Relaxed point defects in Ga2GeSe (I-42d)

Each is one defect in a periodic cell, named by the atoms that it adds and removes. Nearby atoms may have rearranged, and its site needn't be the most stable one. Unless it was free, the lattice is the bulk crystal's, which may come from another functional.

One Se vacancy (Ga24Ge12Se11, charge +2), relaxed in r2SCAN+rVV10:
47
Lattice="2.8518 -8.5554 -5.7649 2.8518 8.5554 -5.7649 8.5554 -2.8518 5.7649" pbc="T T T"
Ge 5.622 -2.862 -8.711
Ga 7.305 -1.742 -7.468
Ga 4.07 1.724 -7.46
Ga 4.297 -4.196 -7.198
Se 5.718 -5.704 -5.769
Ge 8.523 -2.821 -5.727
Ge 2.847 2.842 -5.734
Ga 4.182 -7.161 -4.371
Ga 12.932 -4.246 -4.385
Ga 9.868 -1.368 -4.376
Ga 4.182 4.303 -4.36
Ga 7.23 -4.292 -4.313
Ga 3.967 -1.629 -4.077
Ga 7.431 1.631 -4.062
Se 5.732 -8.555 -2.924
Ge 2.917 -5.714 -2.927
Ge 8.556 -5.701 -2.877
Se 11.348 -2.849 -2.948
Ge 2.852 0.067 -2.85
Se 11.415 2.834 -2.882
Se 5.698 -2.894 -2.82
Ge 8.563 -0.061 -2.84
Se 5.68 2.901 -2.842
Ga 9.998 -10.099 -1.481
Ga 7.144 -7.029 -1.435
Ga 4.245 -4.421 -1.39
Ga 9.959 -4.378 -1.431
Ga 1.429 -1.327 -1.448
Ga 7.117 -1.325 -1.395
Ga 4.308 1.313 -1.401
Ga 9.971 1.329 -1.422
Ga 7.131 4.439 -1.411
Se 8.573 -8.565 -0.027
Ge 5.71 -5.72 -0.011
Ge 11.42 -5.705 -0.038
Se 8.551 -2.863 0.011
Se 2.861 -2.847 -0.01
Ge 5.733 0.018 0.018
Se 8.539 2.865 -0.009
Ga 10.09 -7.139 1.426
Ga 4.428 -1.428 1.426
Ga 10.061 -1.441 1.438
Ga 7.016 -4.29 1.458
Ga 7.028 1.444 1.456
Ge 5.704 -2.858 2.877
Se 8.565 0.009 2.875
Ge 8.563 -2.843 5.722

One Se vacancy (Ga24Ge12Se11, charge -2), relaxed in r2SCAN+rVV10:
47
Lattice="2.8518 -8.5554 -5.7649 2.8518 8.5554 -5.7649 8.5554 -2.8518 5.7649" pbc="T T T"
Ge 5.735 -2.843 -8.717
Ge 5.683 2.836 -8.663
Ga 4.308 -4.051 -7.194
Ga 6.624 -1.045 -7.236
Ga 4.73 1.042 -7.219
Ge 8.287 -2.557 -5.876
Ge 3.062 2.584 -5.862
Se 5.703 5.645 -5.768
Se 5.758 -5.609 -5.747
Ge 3.134 -2.543 -5.665
Ge 8.3 2.517 -5.643
Ga 4.196 -7.052 -4.377
Ga 12.906 -4.335 -4.402
Ga 9.878 -1.378 -4.403
Ga 4.68 -0.897 -4.355
Ga 6.765 0.86 -4.354
Ga 7.298 -4.115 -4.265
Ga 4.148 4.166 -4.336
Se 5.691 -8.514 -2.952
Se 11.391 -2.868 -2.987
Ge 8.542 -0.052 -2.889
Ge 2.894 -0.034 -2.876
Se 5.679 2.818 -2.856
Se 11.395 2.828 -2.877
Ge 8.497 5.712 -2.868
Ge 8.567 -5.639 -2.833
Se 5.695 -2.86 -2.773
Ga 10.012 -10.097 -1.474
Ga 10.071 1.164 -1.469
Ga 7.069 -6.986 -1.435
Ga 4.293 -4.507 -1.404
Ga 10.06 -4.369 -1.391
Ga 7.188 -1.385 -1.374
Ga 1.448 -1.338 -1.437
Ga 4.236 1.341 -1.399
Ga 6.935 4.52 -1.449
Se 8.495 2.848 -0.082
Se 8.659 -8.466 -0.041
Ge 0.026 0.007 -0.012
Ge 5.72 0.008 -0.012
Se 8.476 -2.974 0.111
Ga 10.275 -6.963 1.439
Ga 4.376 -1.417 1.41
Ga 6.793 -4.468 1.503
Ga 10.127 -1.466 1.453
Ga 6.987 1.459 1.456
Se 8.581 0.044 2.881

One Se vacancy (Ga24Ge12Se11, charge -1, atomic moments summing to 0.6 μB), loosely relaxed in r2SCAN+rVV10:
47
Lattice="2.8518 -8.5554 -5.7649 2.8518 8.5554 -5.7649 8.5554 -2.8518 5.7649" pbc="T T T"
Ge 5.705 -2.818 -8.715
Ge 5.71 2.822 -8.656
Ga 4.302 -4.054 -7.19
Ga 6.725 -1.135 -7.188
Ga 4.625 1.14 -7.181
Se 5.764 -5.609 -5.757
Ge 8.351 -2.613 -5.843
Ge 2.993 2.636 -5.824
Se 5.706 5.638 -5.767
Ge 3.092 -2.581 -5.661
Ge 8.329 2.54 -5.651
Ga 4.22 -7.056 -4.384
Ga 12.926 -4.304 -4.424
Ga 9.894 -1.372 -4.399
Ga 4.647 -0.919 -4.42
Ga 6.797 0.911 -4.392
Ga 7.292 -4.134 -4.255
Ga 4.144 4.19 -4.321
Se 11.395 -2.859 -2.978
Se 5.692 -8.515 -2.935
Ge 8.517 -0.076 -2.888
Ge 2.894 -0.014 -2.876
Se 5.68 2.824 -2.867
Se 11.388 2.812 -2.866
Ge 8.51 5.721 -2.875
Ge 8.569 -5.654 -2.84
Se 5.684 -2.86 -2.793
Ga 10.025 -10.091 -1.483
Ga 1.47 -1.376 -1.456
Ga 10.011 1.19 -1.465
Ga 6.979 4.499 -1.456
Ga 7.078 -6.986 -1.437
Ga 4.301 -4.5 -1.399
Ga 10.045 -4.374 -1.399
Ga 7.168 -1.404 -1.373
Ga 4.251 1.351 -1.405
Se 8.5 2.858 -0.069
Se 8.658 -8.479 -0.037
Ge 0.061 0.022 -0.04
Ge 5.715 0.006 -0.015
Se 8.478 -2.972 0.107
Ga 10.235 -7.003 1.449
Ga 4.372 -1.415 1.413
Ga 6.989 1.454 1.449
Ga 6.81 -4.457 1.509
Ga 10.095 -1.468 1.455
Se 8.588 0.051 2.879

One Se vacancy (Ga24Ge12Se11, charge -3, atomic moments summing to 0.6 μB), relaxed in r2SCAN+rVV10:
47
Lattice="2.8518 -8.5554 -5.7649 2.8518 8.5554 -5.7649 8.5554 -2.8518 5.7649" pbc="T T T"
Ge 5.703 -2.828 -8.667
Se 8.51 0.012 -8.671
Ge 5.691 2.838 -8.628
Ga 4.265 -4.086 -7.189
Ga 6.504 -1.068 -7.072
Ga 4.808 1.078 -7.099
Se 5.743 -5.646 -5.762
Ge 8.268 -2.571 -5.848
Ge 3.079 2.628 -5.846
Se 5.723 5.658 -5.747
Ge 3.055 -2.631 -5.649
Ge 8.379 2.588 -5.627
Ga 4.723 -0.999 -4.496
Ga 6.72 0.949 -4.507
Ga 12.897 -4.312 -4.368
Ga 9.833 -1.391 -4.36
Ga 4.193 -7.068 -4.343
Ga 7.278 -4.15 -4.267
Ga 4.14 4.213 -4.302
Se 11.395 -2.838 -2.948
Ge 2.951 -0.084 -2.949
Ge 8.488 0.038 -2.946
Se 11.411 2.841 -2.867
Se 5.687 2.858 -2.853
Ge 8.513 5.703 -2.873
Ge 8.564 -5.669 -2.85
Se 5.699 -2.862 -2.785
Ga 10.004 -10.116 -1.457
Ga 10.069 1.151 -1.492
Ga 7.066 -6.996 -1.443
Ga 4.338 -4.496 -1.401
Ga 10.067 -4.398 -1.419
Ga 1.489 -1.32 -1.449
Ga 7.194 -1.347 -1.416
Ga 4.245 1.327 -1.445
Ga 6.927 4.54 -1.445
Se 8.505 2.864 -0.071
Se 8.612 -8.516 -0.034
Ge 0.04 -0.005 -0.003
Ge 5.716 0.009 -0.021
Se 8.532 -2.924 0.064
Ga 10.212 -7.032 1.434
Ga 10.164 -1.471 1.439
Ga 4.381 -1.395 1.438
Ga 7.003 1.453 1.437
Ga 6.876 -4.406 1.46
Se 8.573 0.004 2.864

One Ge vacancy (Ga24Ge11Se12, charge -4), loosely relaxed in r2SCAN+rVV10:
47
Lattice="2.8518 -8.5554 -5.7649 2.8518 8.5554 -5.7649 8.5554 -2.8518 5.7649" pbc="T T T"
Ge 5.684 -2.665 -8.823
Ga 4.273 -4.025 -7.363
Ga 7.167 -1.572 -7.252
Ga 4.25 1.571 -7.272
Se 5.634 -5.633 -5.867
Ge 8.556 -2.878 -5.755
Se 5.658 -0.025 -5.76
Ge 2.888 2.9 -5.778
Se 11.41 -0.116 -5.743
Ga 3.765 -7.516 -4.841
Ga 13.411 -3.873 -4.795
Ga 7.206 -4.338 -4.368
Ga 4.03 -1.415 -4.274
Ga 9.84 -1.443 -4.279
Ga 7.218 1.413 -4.34
Ga 4.209 4.374 -4.35
Ge 2.908 -5.873 -3.06
Se 5.731 -8.553 -2.854
Ge 8.546 -5.724 -2.876
Se 5.663 -2.864 -2.894
Se 11.353 -2.848 -2.856
Ge 8.505 -0.012 -2.87
Se 5.697 2.86 -2.877
Ge 2.696 -0.037 -2.756
Ga 4.23 -4.507 -1.509
Ga 9.973 1.32 -1.474
Ga 7.17 -7.119 -1.405
Ga 9.932 -4.333 -1.434
Ga 7.06 -1.283 -1.408
Ga 4.202 1.334 -1.44
Ga 7.191 4.399 -1.436
Ga 10.446 -10.537 -0.974
Ga 1.134 -0.984 -0.975
Ge 5.72 -5.732 -0.024
Ge 11.354 -5.716 -0.026
Se 2.977 -2.836 0.03
Se 8.51 -2.813 0.034
Ge 5.663 0.063 0.043
Se 8.634 2.894 -0.02
Ga 10.047 -7.207 1.437
Ga 7.096 1.489 1.402
Ga 6.971 -4.33 1.507
Ga 10.132 -1.349 1.49
Ga 4.507 -1.43 1.601
Se 8.547 0.06 2.84
Se 8.559 -5.738 2.85
Ge 5.904 -2.813 3.058

One Ge vacancy (Ga24Ge11Se12, charge +2), relaxed in r2SCAN+rVV10:
47
Lattice="2.8518 -8.5554 -5.7649 2.8518 8.5554 -5.7649 8.5554 -2.8518 5.7649" pbc="T T T"
Ge 5.822 -2.896 -8.707
Ge 5.56 2.862 -8.572
Ga 4.258 -4.03 -7.229
Ga 7.095 -1.541 -7.171
Ga 4.214 1.394 -7.184
Se 5.707 -5.634 -5.807
Ge 8.569 -2.845 -5.78
Ge 2.856 2.803 -5.763
Se 5.66 5.708 -5.754
Se 5.638 -0.057 -5.691
Se 11.406 0.018 -5.723
Ge 8.539 2.84 -5.749
Ga 13.408 -4.431 -4.778
Ga 7.22 -4.204 -4.298
Ga 9.951 -1.556 -4.282
Ga 7.285 1.316 -4.349
Ga 4.257 4.153 -4.318
Ga 3.991 -1.421 -4.131
Ga 4.464 -6.765 -4.028
Se 11.615 -2.967 -3.07
Se 5.724 -8.557 -2.905
Ge 8.566 -5.644 -2.918
Ge 8.597 -0.112 -2.917
Se 5.743 2.732 -2.888
Ge 8.506 5.583 -2.945
Se 5.656 -2.842 -2.845
Se 11.391 2.836 -2.839
Ge 2.585 -0.008 -2.646
Ga 9.612 -9.752 -1.793
Ga 7.158 -6.959 -1.458
Ga 10.044 -4.35 -1.522
Ga 9.991 1.219 -1.493
Ga 4.263 -4.386 -1.422
Ga 7.15 -1.329 -1.432
Ga 4.251 1.257 -1.433
Ga 7.079 4.328 -1.438
Ga 1.023 -1.235 -1.077
Se 8.633 2.841 -0.109
Ge 11.398 -5.622 0.003
Se 8.584 -2.856 -0.013
Ge 5.753 0.03 -0.021
Ga 10.12 -7.056 1.437
Ga 7.092 -4.312 1.403
Ga 4.428 -1.431 1.362
Ga 7.031 1.535 1.377
Ga 10.082 -1.438 1.477
Se 8.543 0.098 2.88

One Ge vacancy (Ga24Ge11Se12, charge -2), loosely relaxed in r2SCAN+rVV10:
47
Lattice="2.8518 -8.5554 -5.7649 2.8518 8.5554 -5.7649 8.5554 -2.8518 5.7649" pbc="T T T"
Ge 5.786 -2.869 -8.728
Ga 4.299 -4.049 -7.23
Ga 7.137 -1.55 -7.204
Ga 4.303 1.492 -7.246
Se 5.756 -5.582 -5.782
Ge 8.599 -2.851 -5.78
Ge 2.88 2.815 -5.786
Ge 8.559 2.769 -5.8
Se 5.697 5.67 -5.784
Se 5.601 -0.083 -5.679
Ga 13.407 -4.355 -4.766
Ga 4.23 -7.189 -4.446
Ga 7.277 1.296 -4.37
Ga 7.234 -4.197 -4.309
Ga 9.984 -1.507 -4.336
Ga 4.28 4.209 -4.349
Ga 3.836 -1.439 -4.02
Ge 2.893 -5.777 -2.956
Se 11.583 -2.941 -3.023
Se 5.76 -8.58 -2.9
Ge 8.56 -5.653 -2.905
Ge 8.609 -0.11 -2.917
Se 5.747 2.741 -2.892
Se 5.639 -2.835 -2.834
Ge 2.395 -0.018 -2.488
Ga 7.176 -7.056 -1.475
Ga 10.037 -4.359 -1.489
Ga 4.193 1.279 -1.457
Ga 10.035 1.258 -1.535
Ga 7.152 4.369 -1.48
Ga 4.228 -4.447 -1.414
Ga 7.144 -1.318 -1.423
Ga 0.573 -0.005 -0.526
Se 8.628 -8.65 -0.083
Se 8.622 2.841 -0.091
Ge 11.377 -5.687 0.033
Se 8.563 -2.871 0.002
Ge 5.687 0.014 -0.021
Ga 10.05 -7.19 1.423
Ga 7.027 -4.41 1.446
Ga 4.414 -1.524 1.38
Ga 6.998 1.518 1.353
Ga 10.127 -1.404 1.501
Se 8.578 -5.77 2.839
Ge 5.744 -2.9 2.838
Se 8.543 0.157 2.794
Ga 7.312 -1.606 4.181

One Ge vacancy (Ga24Ge11Se12, charge -3, atomic moments summing to 0.6 μB), loosely relaxed in r2SCAN+rVV10:
47
Lattice="2.8518 -8.5554 -5.7649 2.8518 8.5554 -5.7649 8.5554 -2.8518 5.7649" pbc="T T T"
Ge 5.724 -2.643 -8.817
Ga 4.252 -3.984 -7.381
Ga 4.241 1.553 -7.275
Ga 7.183 -1.55 -7.232
Se 5.651 -5.577 -5.888
Ge 2.881 2.886 -5.78
Ge 8.563 -2.88 -5.75
Se 11.393 -0.087 -5.734
Se 5.646 -0.021 -5.746
Ga 3.813 -7.412 -4.88
Ga 13.427 -3.99 -4.909
Ga 4.209 4.367 -4.371
Ga 7.206 -4.316 -4.346
Ga 4.006 -1.421 -4.255
Ga 9.847 -1.45 -4.28
Ga 7.217 1.412 -4.34
Ge 2.899 -5.874 -3.054
Se 5.729 -8.561 -2.873
Ge 8.545 -5.72 -2.872
Se 5.651 -2.859 -2.889
Se 11.368 -2.857 -2.872
Ge 8.5 -0.027 -2.88
Se 5.691 2.87 -2.893
Ge 2.684 -0.019 -2.734
Ga 4.247 -4.512 -1.517
Ga 9.983 1.298 -1.498
Ga 7.151 -7.114 -1.428
Ga 9.933 -4.322 -1.441
Ga 7.068 -1.296 -1.406
Ga 4.212 1.35 -1.429
Ga 7.19 4.389 -1.429
Ga 10.307 -10.515 -0.907
Ga 1.208 -1.008 -0.911
Ge 5.714 -5.741 -0.033
Ge 11.341 -5.706 -0.026
Ge 5.668 0.048 0.038
Se 8.616 2.852 -0.039
Se 3 -2.842 0.06
Se 8.518 -2.816 0.05
Ga 10.05 -7.202 1.436
Ga 7.08 1.471 1.421
Ga 6.983 -4.349 1.493
Ga 10.117 -1.34 1.502
Ga 4.521 -1.423 1.611
Se 8.569 -5.745 2.848
Se 8.544 0.062 2.873
Ge 5.912 -2.84 3.048

One Ge vacancy (Ga24Ge11Se12, charge +1, atomic moments summing to 0.6 μB), loosely relaxed in r2SCAN+rVV10:
47
Lattice="2.8518 -8.5554 -5.7649 2.8518 8.5554 -5.7649 8.5554 -2.8518 5.7649" pbc="T T T"
Ge 5.843 -2.796 -8.711
Se 8.542 -0.008 -8.659
Ge 5.591 2.815 -8.596
Ga 4.286 -4.011 -7.243
Ga 4.178 1.469 -7.17
Ga 7.173 -1.54 -7.148
Se 5.536 -5.719 -5.774
Ge 8.557 2.822 -5.759
Ge 8.536 -2.894 -5.704
Se 5.649 -0.027 -5.699
Se 11.371 -0.024 -5.724
Ge 2.854 2.871 -5.714
Ga 2.521 7.227 -4.891
Ga 3.843 -7.399 -4.331
Ga 7.13 -4.317 -4.337
Ga 7.26 1.353 -4.328
Ga 4.277 4.21 -4.283
Ga 9.89 -1.57 -4.195
Ga 4.032 -1.42 -4.203
Ge 8.548 -5.654 -2.913
Se 11.524 -2.925 -2.931
Se 5.661 -2.842 -2.86
Ge 8.577 -0.048 -2.876
Se 11.391 2.784 -2.896
Ge 8.536 5.587 -2.919
Se 5.746 2.779 -2.84
Ge 2.677 0.002 -2.702
Ga 9.65 -9.759 -1.764
Ga 7.138 -7.001 -1.49
Ga 4.3 -4.446 -1.485
Ga 9.988 -4.325 -1.498
Ga 7.112 -1.297 -1.433
Ga 4.198 1.335 -1.371
Ga 9.951 1.285 -1.415
Ga 7.125 4.357 -1.369
Ga 1.215 -1.379 -1.261
Ge 11.37 -5.632 -0.015
Se 2.909 -2.881 0.011
Se 8.558 -2.82 0.007
Ge 5.741 0.083 -0.004
Se 8.755 2.989 -0.02
Ga 10.127 -7.119 1.413
Ga 7.085 -4.312 1.391
Ga 4.44 -1.376 1.432
Ga 7.077 1.598 1.356
Ga 10.092 -1.421 1.486
Se 8.552 0.111 2.878

One Ge vacancy (Ga24Ge11Se12, charge -1, atomic moments summing to 0.6 μB), relaxed in r2SCAN+rVV10:
47
Lattice="2.8518 -8.5554 -5.7649 2.8518 8.5554 -5.7649 8.5554 -2.8518 5.7649" pbc="T T T"
Ge 5.808 -2.852 -8.737
Ga 4.293 -4.049 -7.242
Ga 7.127 -1.535 -7.186
Ga 4.312 1.476 -7.24
Se 5.746 -5.579 -5.783
Ge 8.588 -2.861 -5.778
Ge 2.876 2.819 -5.799
Ge 8.569 2.762 -5.788
Se 5.584 -0.084 -5.656
Ga 13.303 -4.304 -4.728
Ga 4.254 -7.214 -4.422
Ga 9.971 -1.491 -4.354
Ga 7.258 1.308 -4.364
Ga 4.282 4.226 -4.396
Ga 7.225 -4.198 -4.304
Ga 3.836 -1.468 -4.018
Se 11.563 -2.939 -3.025
Se 5.768 -8.588 -2.871
Ge 2.894 -5.783 -2.948
Ge 8.559 -5.654 -2.904
Ge 8.606 -0.097 -2.92
Se 5.725 2.763 -2.908
Se 5.651 -2.836 -2.831
Ge 2.433 0.021 -2.512
Ga 10.045 1.273 -1.55
Ga 7.19 -7.061 -1.468
Ga 10.026 -4.362 -1.483
Ga 7.127 4.359 -1.489
Ga 4.252 -4.454 -1.425
Ga 7.149 -1.314 -1.424
Ga 4.206 1.311 -1.43
Ga 0.648 -0.04 -0.542
Se 8.646 -8.668 -0.079
Se 8.616 2.841 -0.11
Ge 11.371 -5.695 0.025
Se 2.856 -2.865 -0.043
Se 8.567 -2.867 0.004
Ge 5.705 0.026 -0.017
Ga 10.06 -7.194 1.425
Ga 7.055 -4.422 1.441
Ga 4.412 -1.497 1.373
Ga 7.013 1.51 1.38
Ga 10.115 -1.397 1.483
Ge 5.714 -2.934 2.806
Se 8.548 0.112 2.834
Se 8.605 -5.749 2.856
Ga 7.25 -1.668 4.178

One Ga vacancy (Ga23Ge12Se12, charge -3), loosely relaxed in r2SCAN+rVV10:
47
Lattice="2.8518 -8.5554 -5.7649 2.8518 8.5554 -5.7649 8.5554 -2.8518 5.7649" pbc="T T T"
Ge 5.687 -2.802 -8.676
Se 8.483 0.012 -8.679
Ga 4.348 1.642 -7.323
Ga 4.315 -4.145 -7.206
Ga 7.179 -1.537 -7.239
Se 5.65 -5.712 -5.789
Ge 8.547 -2.866 -5.759
Se 5.69 -0.011 -5.765
Se 11.377 -0.038 -5.779
Ge 2.895 2.863 -5.798
Ge 3.119 -8.117 -5.371
Ga 7.203 -4.341 -4.395
Ga 13.058 -4.128 -4.404
Ga 4.127 -1.433 -4.308
Ga 9.854 -1.439 -4.317
Ga 7.245 1.419 -4.348
Ga 4.169 4.341 -4.349
Ge 3.053 -6.08 -3.256
Ge 8.505 -5.738 -2.883
Se 5.676 -2.893 -2.901
Se 11.362 -2.865 -2.86
Ge 8.533 -0.01 -2.877
Se 5.699 2.867 -2.894
Se 11.39 2.87 -2.879
Ge 2.815 -0.026 -2.822
Ga 4.11 -4.566 -1.589
Ga 7.062 -7.116 -1.474
Ga 9.986 1.315 -1.457
Ga 9.948 -4.433 -1.438
Ga 7.07 -1.312 -1.447
Ga 4.227 1.372 -1.416
Ga 7.145 4.402 -1.439
Ga 10.09 -10.23 -1.303
Ga 1.31 -1.163 -1.222
Ge 5.663 -5.703 -0.073
Ge 11.378 -5.739 0.017
Se 2.898 -2.832 0.012
Se 8.536 -2.848 -0.002
Ge 5.664 0.017 0.01
Se 8.579 2.868 0.001
Ga 6.971 -4.318 1.425
Ga 10.144 -1.418 1.448
Ga 7.021 1.426 1.443
Ga 10.135 -7.237 1.522
Ga 4.381 -1.39 1.548
Ge 5.762 -2.848 2.918
Se 8.563 0 2.868

One Ga vacancy (Ga23Ge12Se12, charge -2, atomic moments summing to 0.6 μB), loosely relaxed in r2SCAN+rVV10:
47
Lattice="2.8518 -8.5554 -5.7649 2.8518 8.5554 -5.7649 8.5554 -2.8518 5.7649" pbc="T T T"
Ge 5.736 2.476 -8.99
Ge 5.69 -2.81 -8.673
Se 8.498 -0.015 -8.681
Ga 4.293 1.536 -7.269
Ga 4.332 -4.166 -7.209
Ga 7.185 -1.551 -7.243
Se 5.653 -5.728 -5.792
Ge 8.547 -2.873 -5.761
Se 5.68 -0.04 -5.762
Se 11.347 -0.028 -5.776
Ge 2.89 2.872 -5.793
Ge 3.043 -8.086 -5.323
Ga 7.207 -4.354 -4.409
Ga 7.219 1.416 -4.35
Ga 4.175 4.342 -4.355
Ga 13.016 -4.127 -4.338
Ga 4.109 -1.451 -4.298
Ga 9.824 -1.436 -4.31
Ge 8.504 -5.745 -2.895
Se 5.687 -2.893 -2.916
Ge 8.526 0.009 -2.876
Se 5.706 2.884 -2.903
Se 11.319 -2.876 -2.842
Ge 2.84 0.019 -2.841
Ga 4.232 -4.617 -1.658
Ga 7.063 -7.121 -1.495
Ga 9.998 1.328 -1.465
Ga 9.924 -4.45 -1.431
Ga 7.079 -1.311 -1.44
Ga 4.257 1.388 -1.423
Ga 7.153 4.409 -1.441
Ga 10.07 -10.172 -1.312
Ga 1.424 -1.086 -1.171
Ge 5.695 -5.731 -0.049
Ge 11.393 -5.739 -0.006
Se 2.9 -2.872 -0.037
Se 8.539 -2.851 -0.005
Ge 5.679 0.025 0.005
Se 8.602 2.886 -0.003
Ga 10.094 -7.203 1.448
Ga 7.005 -4.317 1.44
Ga 10.123 -1.406 1.437
Ga 7.037 1.438 1.436
Ga 4.394 -1.401 1.518
Se 8.594 -5.655 2.945
Ge 5.775 -2.849 2.914
Se 8.566 0.011 2.873

One interstitial Se atom (Ga24Ge12Se13, charge -2), loosely relaxed in r2SCAN+rVV10:
49
Lattice="2.8518 -8.5554 -5.7649 2.8518 8.5554 -5.7649 8.5554 -2.8518 5.7649" pbc="T T T"
Ge 5.713 -0.087 -11.443
Ge 5.695 -2.932 -8.514
Ga 7.171 -1.551 -7.196
Ga 4.296 1.568 -7.204
Ga 4.42 -4.111 -6.791
Ge 8.64 -2.836 -5.768
Se 5.691 5.667 -5.78
Se 5.73 0.016 -5.749
Se 5.837 -5.647 -5.523
Ge 2.978 -2.754 -5.54
Ga 4.207 -7.175 -4.299
Ga 9.9 -1.4 -4.3
Ga 7.279 1.441 -4.346
Ga 4.118 4.265 -4.312
Ga 12.986 -4.362 -4.226
Ga 7.444 -4.232 -4.16
Ga 4.231 -1.276 -4.158
Ge 8.743 -5.888 -2.974
Ge 2.605 0.086 -3.04
Se 5.757 -8.568 -2.853
Ge 2.895 -5.732 -2.888
Se 11.456 -2.878 -2.873
Se 5.75 -2.822 -2.85
Ge 8.557 0.017 -2.879
Se 5.717 2.92 -2.929
Se 11.406 2.852 -2.875
Ga 3.819 1.652 -1.732
Ga 7.248 4.549 -1.568
Ga 7.209 -7.013 -1.461
Ga 10.24 -4.702 -1.542
Ga 4.313 -4.408 -1.455
Ga 10.147 -10.038 -1.362
Ga 1.424 -1.311 -1.427
Ga 7.046 -1.132 -1.411
Ga 9.983 1.313 -1.434
Ge 5.186 0.166 -0.555
Se 8.627 -3.298 -0.415
Se 8.567 2.939 -0.106
Ge 5.748 -5.709 -0.021
Ge 11.395 -0.025 -0.001
Se 8.606 -8.543 0.059
Ga 6.664 1.515 0.827
Se 7.704 -0.672 0.923
Ga 9.88 -1.627 1.054
Ga 7.114 -4.259 1.342
Ga 4.492 -1.304 1.268
Ga 10.139 -7.111 1.488
Ge 5.885 -2.68 2.753
Se 8.856 0.073 3.496

One interstitial Se atom (Ga24Ge12Se13, charge -1, atomic moments summing to 0.6 μB), loosely relaxed in r2SCAN+rVV10:
49
Lattice="2.8518 -8.5554 -5.7649 2.8518 8.5554 -5.7649 8.5554 -2.8518 5.7649" pbc="T T T"
Ge 5.704 -0.112 -11.434
Ge 5.713 2.824 -8.645
Ge 5.705 -2.912 -8.539
Ga 7.156 -1.534 -7.194
Ga 4.268 1.565 -7.176
Ga 4.485 -4.17 -6.859
Ge 8.613 -2.829 -5.774
Se 5.697 5.655 -5.787
Se 5.712 0.017 -5.744
Se 5.855 -5.722 -5.553
Ge 2.983 -2.829 -5.62
Ga 4.169 -7.184 -4.291
Ga 9.902 -1.393 -4.33
Ga 7.272 1.431 -4.35
Ga 4.138 4.305 -4.33
Ga 12.945 -4.354 -4.215
Ga 7.389 -4.228 -4.2
Ga 4.203 -1.333 -4.213
Ge 8.675 -5.828 -2.958
Ge 2.691 0.062 -2.964
Se 5.743 -8.575 -2.874
Se 5.729 -2.868 -2.891
Se 11.432 -2.861 -2.868
Ge 8.575 0.022 -2.894
Se 5.748 2.952 -2.948
Ga 4.001 1.642 -1.73
Ga 7.241 4.584 -1.558
Ga 7.19 -7.035 -1.472
Ga 10.202 -4.647 -1.539
Ga 4.312 -4.435 -1.456
Ga 10.127 -10.09 -1.351
Ga 1.429 -1.318 -1.411
Ga 7.221 -1.336 -1.447
Ga 9.973 1.332 -1.428
Ge 5.296 -0.034 -0.58
Se 8.679 -3.182 -0.276
Se 8.549 2.972 -0.126
Se 8.613 -8.551 0.023
Ge 5.76 -5.72 -0.019
Ge 11.381 0.012 0.027
Ga 6.573 1.657 0.786
Se 7.61 -0.498 0.915
Ga 9.899 -1.419 1.335
Ga 4.444 -1.345 1.297
Ga 7.096 -4.255 1.357
Ga 10.126 -7.116 1.473
Ge 5.869 -2.682 2.76
Se 8.562 -5.693 2.881
Se 8.852 0.01 3.439

One interstitial Ge atom (Ga24Ge13Se12, charge +2), relaxed in r2SCAN+rVV10:
49
Lattice="2.8518 -8.5554 -5.7649 2.8518 8.5554 -5.7649 8.5554 -2.8518 5.7649" pbc="T T T"
Ge 5.722 -2.813 -8.614
Ge 5.694 2.82 -8.644
Ga 4.334 -4.137 -7.173
Ga 7.157 -1.517 -7.185
Ga 4.285 1.496 -7.216
Se 5.71 -5.723 -5.761
Ge 2.916 2.898 -5.777
Ge 2.879 -8.554 -5.744
Ge 8.555 -2.831 -5.737
Se 5.729 0.021 -5.744
Se 11.413 -0.018 -5.745
Ge 8.58 2.846 -5.742
Ga 7.228 -4.288 -4.356
Ga 4.167 -1.413 -4.374
Ga 4.182 -7.146 -4.293
Ga 12.971 -4.265 -4.298
Ga 9.896 -1.453 -4.29
Ga 7.224 1.478 -4.282
Ga 4.174 4.351 -4.293
Ga 9.77 -7.048 -4.179
Se 5.601 -2.939 -2.955
Se 5.727 -8.561 -2.873
Se 11.403 -2.871 -2.863
Ge 8.564 0.015 -2.881
Se 5.706 2.904 -2.866
Ge 8.444 -5.636 -2.792
Ge 2.987 -0.041 -2.805
Ga 6.935 -1.417 -1.615
Ga 10.2 1.45 -1.621
Ga 10 -10.108 -1.402
Ga 7.109 -7.068 -1.391
Ga 4.24 -4.46 -1.397
Ga 9.991 -4.397 -1.436
Ga 1.483 -1.285 -1.388
Ga 4.34 1.384 -1.431
Ga 7.13 4.44 -1.425
Ge 8.562 0.013 -0.085
Ge 11.413 -5.706 -0.016
Se 2.881 -2.857 0.021
Se 8.579 -2.829 -0.002
Ge 5.697 -0.003 0.027
Se 8.572 2.863 -0.006
Ga 10.148 -7.166 1.404
Ga 7.017 -4.239 1.424
Ga 4.4 -1.459 1.49
Ga 10.255 -1.434 1.583
Se 8.681 -5.605 2.779
Ge 5.744 -2.853 2.91
Se 8.584 0.026 2.964
